Relaxed structures from a DFT study of Sn on As's site in GaAs (F-43m)

They can include metastable forms, forms that only their symmetry keeps from distorting, and reference structures, such as a clean host or a free molecule. Many lattices were held, and may come from another functional. Learned potentials proposed many of the starting structures, and made any amorphous part.

A supercell with the defect (107 As, 108 Ga and 1 Sn atoms, charge -1), relaxed in r2SCAN:
216
Lattice="0 0 -17.0037 17.0042 0 0 0 -17.0043 0" pbc="T T T"
Ga 16.96 -16.958 -16.954
Ga 8.504 -14.17 -17.001
Ga 5.669 -11.335 -17.001
Ga 14.17 -8.504 -17.001
Ga 11.335 -5.669 -17.001
Ga 2.879 -2.878 -16.959
As 1.405 -15.554 -15.555
As 7.085 -15.588 -15.588
As 12.752 -15.584 -15.584
As 4.25 -12.753 -15.588
As 9.919 -12.752 -15.585
As 15.585 -12.752 -15.584
As 1.417 -9.919 -15.587
As 7.086 -9.919 -15.585
As 12.752 -9.919 -15.585
As 4.253 -7.086 -15.584
As 9.919 -7.086 -15.585
As 15.588 -7.085 -15.588
As 1.429 -4.28 -15.557
As 7.086 -4.253 -15.585
As 12.753 -4.25 -15.587
As 4.282 -1.429 -15.557
As 9.919 -1.417 -15.587
As 15.554 -1.404 -15.555
Ga 8.504 -17.002 -14.169
Ga 5.667 -14.171 -14.17
Ga 11.336 -14.17 -14.169
Ga 2.837 -11.335 -14.169
Ga 8.502 -11.337 -14.169
Ga 14.171 -11.336 -14.17
Ga 5.668 -8.502 -14.17
Ga 11.337 -8.501 -14.169
Ga 17.002 -8.503 -14.169
Ga 8.502 -5.668 -14.17
Ga 14.172 -5.667 -14.171
Ga 0 -2.833 -14.18
Ga 11.335 -2.836 -14.169
Ga 2.834 -0.001 -14.181
Ga 0.008 -14.148 -14.147
Ga 2.827 -5.688 -14.149
Ga 5.689 -2.827 -14.149
Ga 14.148 -0.007 -14.147
As 4.25 -15.588 -12.753
As 9.919 -15.585 -12.751
As 15.585 -15.584 -12.751
As 7.085 -12.753 -12.753
As 12.753 -12.753 -12.752
As 4.253 -9.918 -12.752
As 9.919 -9.919 -12.752
As 15.585 -9.919 -12.752
As 7.085 -7.085 -12.753
As 12.753 -7.085 -12.753
As 4.253 -4.253 -12.752
As 9.919 -4.253 -12.752
As 15.588 -4.25 -12.753
As 1.417 -1.416 -12.756
As 1.42 -12.737 -12.737
As 1.415 -7.1 -12.738
As 7.1 -1.415 -12.738
As 12.737 -1.419 -12.737
Ga 5.669 -17.002 -11.334
Ga 2.836 -14.17 -11.334
Ga 8.502 -14.169 -11.336
Ga 14.171 -14.17 -11.335
Ga -0.001 -11.33 -11.328
Ga 5.669 -11.337 -11.336
Ga 11.337 -11.337 -11.336
Ga 2.834 -8.508 -11.329
Ga 8.502 -8.502 -11.336
Ga 14.169 -8.502 -11.336
Ga 5.668 -5.668 -11.336
Ga 11.337 -5.669 -11.337
Ga 17.002 -5.669 -11.335
Ga 2.834 -2.834 -11.34
Ga 8.508 -2.834 -11.329
Ga 14.17 -2.836 -11.334
Ga 0 0 -11.339
Ga 11.329 0.002 -11.328
As 1.417 -15.587 -9.919
As 7.086 -15.585 -9.919
As 12.752 -15.585 -9.918
As 4.253 -12.752 -9.919
As 9.919 -12.753 -9.919
As 15.585 -12.752 -9.918
As 1.417 -9.919 -9.919
As 7.085 -9.919 -9.919
As 12.753 -9.919 -9.919
As 4.253 -7.086 -9.919
As 9.919 -7.085 -9.919
As 15.585 -7.086 -9.919
As 1.417 -4.251 -9.919
As 7.086 -4.253 -9.919
As 12.751 -4.253 -9.919
As 4.251 -1.417 -9.919
As 9.919 -1.417 -9.919
As 15.587 -1.417 -9.919
Ga 5.668 -14.17 -8.502
Ga 11.337 -14.169 -8.5
Ga 17.002 -14.171 -8.502
Ga 2.834 -11.33 -8.508
Ga 8.502 -11.337 -8.501
Ga 14.169 -11.338 -8.501
Ga -0.002 -8.51 -8.509
Ga 5.669 -8.501 -8.501
Ga 11.336 -8.502 -8.502
Ga 2.836 -5.669 -8.503
Ga 8.501 -5.669 -8.501
Ga 14.17 -5.668 -8.502
Ga 0 -2.835 -8.498
Ga 5.668 -2.836 -8.503
Ga 11.329 -2.835 -8.508
Ga 2.834 0 -8.498
Ga 8.509 0.001 -8.508
Ga 14.17 0.001 -8.502
As 4.254 -15.584 -7.086
As 9.92 -15.585 -7.086
As 15.589 -15.589 -7.084
As 7.085 -12.753 -7.085
As 12.754 -12.754 -7.084
As 1.415 -12.738 -7.1
As 4.253 -9.919 -7.086
As 9.919 -9.919 -7.085
As 15.585 -9.92 -7.086
As 1.419 -7.101 -7.102
As 7.085 -7.085 -7.085
As 12.753 -7.086 -7.085
As 4.25 -4.25 -7.085
As 9.919 -4.253 -7.086
As 15.584 -4.254 -7.087
As 1.417 -1.418 -7.083
As 7.101 -1.419 -7.101
As 12.738 -1.415 -7.1
Ga 8.503 -14.17 -5.667
Ga 14.172 -14.173 -5.666
Ga 2.827 -14.15 -5.689
Ga -0.002 -11.336 -5.668
Ga 5.668 -11.336 -5.667
Ga 11.337 -11.337 -5.668
Ga 2.836 -8.504 -5.668
Ga 8.502 -8.502 -5.669
Ga 14.17 -8.503 -5.668
Ga 0.006 -5.692 -5.691
Ga 5.667 -5.667 -5.667
Ga 11.336 -5.668 -5.668
Ga 2.833 -2.835 -5.657
Ga 8.503 -2.836 -5.668
Ga 14.15 -2.827 -5.689
Ga 0.002 -0.002 -5.656
Ga 5.691 -0.007 -5.691
Ga 11.336 0.001 -5.668
As 1.432 -15.558 -4.281
As 7.087 -15.584 -4.254
As 4.254 -12.752 -4.254
As 9.92 -12.752 -4.253
As 1.417 -9.92 -4.251
As 7.086 -9.919 -4.253
As 12.752 -9.92 -4.253
As 4.25 -7.085 -4.25
As 9.919 -7.086 -4.253
As 15.584 -7.087 -4.254
As 1.401 -4.283 -4.283
As 7.085 -4.25 -4.25
As 12.752 -4.254 -4.254
As 4.283 -1.404 -4.284
As 9.919 -1.417 -4.251
As 15.558 -1.432 -4.281
As 12.754 -15.589 -4.249
As 15.589 -12.755 -4.249
Ga 2.883 -16.961 -2.878
Ga 16.959 -2.882 -2.876
Ga 0.002 -14.183 -2.832
Ga 11.336 -14.17 -2.835
Ga 5.691 -14.149 -2.827
Ga 2.835 -11.34 -2.834
Ga 8.51 -11.33 -2.835
Ga 14.171 -11.336 -2.835
Ga 0 -8.499 -2.834
Ga 5.669 -8.503 -2.836
Ga 11.329 -8.51 -2.835
Ga 2.832 -5.658 -2.834
Ga 8.503 -5.669 -2.836
Ga 14.148 -5.691 -2.827
Ga 5.658 -2.834 -2.834
Ga 11.34 -2.835 -2.834
Ga 8.499 0 -2.834
Ga 14.182 -0.002 -2.833
As 4.283 -15.555 -1.43
As 9.919 -15.587 -1.417
As 15.558 -15.558 -1.403
As 1.417 -12.756 -1.417
As 7.101 -12.737 -1.415
As 12.738 -12.738 -1.419
As 4.251 -9.919 -1.417
As 9.919 -9.919 -1.417
As 15.587 -9.92 -1.417
As 1.416 -7.082 -1.417
As 7.1 -7.1 -1.419
As 12.737 -7.101 -1.415
As 4.28 -4.281 -1.405
As 9.919 -4.251 -1.417
As 15.554 -4.284 -1.429
Sn 1.414 -1.414 -1.417
As 7.082 -1.416 -1.418
As 12.755 -1.417 -1.417
Ga 2.835 -14.181 -0.001
Ga 14.15 -14.15 -0.007
Ga 0 -11.34 0.001
Ga 11.33 -11.33 0.001
Ga 2.834 -8.498 0
Ga 8.509 -8.508 0.001
Ga 0.001 -5.658 0
Ga 5.689 -5.688 -0.008
Ga 8.498 -2.834 0
Ga 14.18 -2.834 -0.001
Ga 5.659 0 -0.001
Ga 11.34 0 0.001

A supercell with the defect (108 As, 107 Ga and 1 Sn atoms, charge +1), relaxed in r2SCAN:
216
Lattice="0 0 -17.0037 17.0042 0 0 0 -17.0043 0" pbc="T T T"
Ga 14.131 -14.131 -16.978
Ga 11.327 -11.327 -17.001
Ga 5.677 -5.677 -17.001
Ga 2.872 -2.872 -16.975
As 7.088 -15.586 -15.586
As 12.741 -15.586 -15.586
As 9.917 -12.751 -15.587
As 4.263 -12.742 -15.582
As 15.586 -12.742 -15.586
As 1.418 -9.916 -15.586
As 7.088 -9.917 -15.585
As 12.751 -9.917 -15.587
As 4.254 -7.087 -15.586
As 9.917 -7.088 -15.585
As 15.586 -7.088 -15.586
As 1.419 -4.263 -15.585
As 7.087 -4.254 -15.586
As 12.741 -4.263 -15.582
As 4.264 -1.419 -15.585
As 9.916 -1.418 -15.586
As 1.5 -15.507 -15.504
As 15.507 -1.5 -15.504
Ga 5.676 -14.169 -14.168
Ga 11.327 -14.163 -14.162
Ga 2.836 -11.329 -14.168
Ga 8.502 -11.334 -14.167
Ga 14.163 -11.327 -14.162
Ga 0.001 -8.502 -14.166
Ga 5.671 -8.503 -14.167
Ga 11.334 -8.502 -14.167
Ga 2.843 -5.678 -14.161
Ga 8.503 -5.671 -14.167
Ga 14.169 -5.676 -14.168
Ga 5.678 -2.843 -14.161
Ga 11.329 -2.836 -14.168
Ga 8.502 0 -14.166
Ga 14.132 -16.979 -14.132
Ga 16.979 -14.133 -14.132
Ga 0.028 -2.872 -14.131
Ga 2.873 -0.028 -14.132
As 9.917 -15.587 -12.751
As 7.086 -12.751 -12.751
As 12.751 -12.751 -12.751
As 4.253 -9.918 -12.751
As 9.918 -9.919 -12.752
As 15.587 -9.917 -12.751
As 1.418 -7.087 -12.75
As 7.086 -7.086 -12.752
As 12.751 -7.086 -12.751
As 4.253 -4.253 -12.75
As 9.918 -4.253 -12.751
As 7.088 -1.418 -12.75
As 4.262 -15.583 -12.742
As 15.586 -15.586 -12.742
As 1.422 -12.742 -12.742
As 15.582 -4.263 -12.741
As 1.419 -1.419 -12.741
As 12.741 -1.422 -12.741
Ga 11.327 -17.002 -11.327
Ga 2.836 -14.169 -11.328
Ga 8.502 -14.168 -11.334
Ga 14.163 -14.163 -11.327
Ga 5.67 -11.335 -11.334
Ga 11.334 -11.333 -11.333
Ga 17.002 -11.328 -11.327
Ga 2.837 -8.503 -11.333
Ga 8.503 -8.503 -11.334
Ga 14.168 -8.502 -11.334
Ga 0.003 -5.677 -11.327
Ga 5.671 -5.671 -11.332
Ga 11.335 -5.67 -11.334
Ga 2.842 -2.842 -11.326
Ga 8.503 -2.837 -11.333
Ga 14.169 -2.835 -11.328
Ga 0 0 -11.323
Ga 5.677 -0.003 -11.327
As 1.418 -15.586 -9.916
As 7.087 -15.585 -9.917
As 12.751 -15.587 -9.917
As 4.252 -12.752 -9.918
As 9.918 -12.752 -9.919
As 15.587 -12.751 -9.917
As 1.418 -9.917 -9.917
As 7.085 -9.919 -9.919
As 12.752 -9.918 -9.919
As 4.252 -7.086 -9.918
As 9.919 -7.085 -9.919
As 15.586 -7.087 -9.917
As 1.417 -4.253 -9.917
As 7.086 -4.252 -9.918
As 12.751 -4.253 -9.918
As 4.253 -1.417 -9.917
As 9.916 -1.418 -9.916
As 15.586 -1.418 -9.916
Ga 0 -14.167 -8.502
Ga 5.67 -14.168 -8.502
Ga 11.334 -14.168 -8.502
Ga 2.837 -11.334 -8.502
Ga 8.502 -11.335 -8.502
Ga 14.168 -11.334 -8.502
Ga 0.001 -8.502 -8.502
Ga 5.67 -8.502 -8.502
Ga 11.335 -8.502 -8.502
Ga 2.837 -5.671 -8.501
Ga 8.502 -5.67 -8.502
Ga 14.168 -5.67 -8.502
Ga 0 -2.837 -8.502
Ga 5.671 -2.837 -8.501
Ga 11.334 -2.837 -8.502
Ga 2.837 0 -8.502
Ga 8.502 0 -8.502
Ga 14.167 0 -8.502
As 4.253 -15.587 -7.087
As 9.916 -15.585 -7.088
As 15.586 -15.586 -7.088
As 1.417 -12.751 -7.087
As 7.085 -12.752 -7.086
As 12.751 -12.751 -7.087
As 4.252 -9.918 -7.086
As 9.918 -9.918 -7.086
As 15.585 -9.916 -7.088
As 1.418 -7.087 -7.088
As 7.085 -7.085 -7.085
As 12.752 -7.085 -7.086
As 4.252 -4.252 -7.086
As 9.918 -4.252 -7.086
As 15.587 -4.253 -7.087
As 1.418 -1.418 -7.088
As 7.087 -1.418 -7.088
As 12.751 -1.417 -7.087
Ga 5.677 -17.002 -5.677
Ga 2.842 -14.163 -5.677
Ga 8.502 -14.168 -5.671
Ga 14.168 -14.168 -5.676
Ga 0.003 -11.327 -5.678
Ga 5.671 -11.333 -5.671
Ga 11.335 -11.334 -5.67
Ga 2.837 -8.502 -5.67
Ga 8.502 -8.502 -5.669
Ga 14.168 -8.502 -5.67
Ga 5.669 -5.67 -5.669
Ga 11.333 -5.671 -5.671
Ga 17.002 -5.677 -5.676
Ga 2.836 -2.835 -5.675
Ga 8.502 -2.837 -5.67
Ga 14.163 -2.842 -5.677
Ga 0 0 -5.68
Ga 11.326 -0.003 -5.678
As 1.418 -15.586 -4.262
As 7.087 -15.587 -4.254
As 12.74 -15.581 -4.264
As 4.253 -12.751 -4.253
As 9.917 -12.751 -4.253
As 15.581 -12.74 -4.264
As 1.417 -9.917 -4.253
As 7.085 -9.918 -4.253
As 12.751 -9.917 -4.253
As 4.252 -7.086 -4.253
As 9.918 -7.085 -4.252
As 15.587 -7.087 -4.253
As 1.422 -4.262 -4.263
As 7.086 -4.252 -4.253
As 12.751 -4.253 -4.253
As 4.262 -1.421 -4.262
As 9.917 -1.417 -4.254
As 15.586 -1.418 -4.262
Ga 2.872 -16.978 -2.871
Ga 0.026 -14.131 -2.873
Ga 16.978 -2.871 -2.871
Ga 14.131 -0.026 -2.873
Ga 5.677 -14.163 -2.841
Ga 11.328 -14.168 -2.836
Ga 2.842 -11.327 -2.841
Ga 8.502 -11.334 -2.836
Ga 14.169 -11.328 -2.836
Ga 0 -8.502 -2.837
Ga 5.67 -8.502 -2.836
Ga 11.334 -8.502 -2.836
Ga 2.835 -5.676 -2.835
Ga 8.502 -5.67 -2.836
Ga 14.163 -5.677 -2.841
Ga 5.676 -2.835 -2.835
Ga 11.327 -2.842 -2.841
Ga 8.502 0 -2.837
As 15.502 -15.502 -1.502
As 1.5 -1.5 -1.497
As 4.262 -15.586 -1.419
As 9.916 -15.586 -1.419
As 7.087 -12.751 -1.418
As 1.418 -12.742 -1.419
As 12.74 -12.74 -1.423
As 4.253 -9.917 -1.418
As 9.916 -9.916 -1.419
As 15.586 -9.916 -1.418
As 1.418 -7.088 -1.418
As 7.087 -7.087 -1.419
As 12.751 -7.087 -1.418
As 4.262 -4.262 -1.422
As 9.917 -4.253 -1.418
As 15.586 -4.262 -1.418
As 7.088 -1.418 -1.418
As 12.742 -1.418 -1.419
Sn 17.002 -17.002 -0.002
Ga 8.502 -14.167 0
Ga 2.872 -14.133 -0.026
Ga 0 -11.324 0
Ga 5.677 -11.327 -0.002
Ga 2.838 -8.502 0
Ga 8.502 -8.502 0
Ga 14.167 -8.502 0
Ga 0 -5.681 0
Ga 11.327 -5.677 -0.002
Ga 14.132 -2.872 -0.025
Ga 8.502 -2.838 0
Ga 5.681 0 0
Ga 11.323 0 0
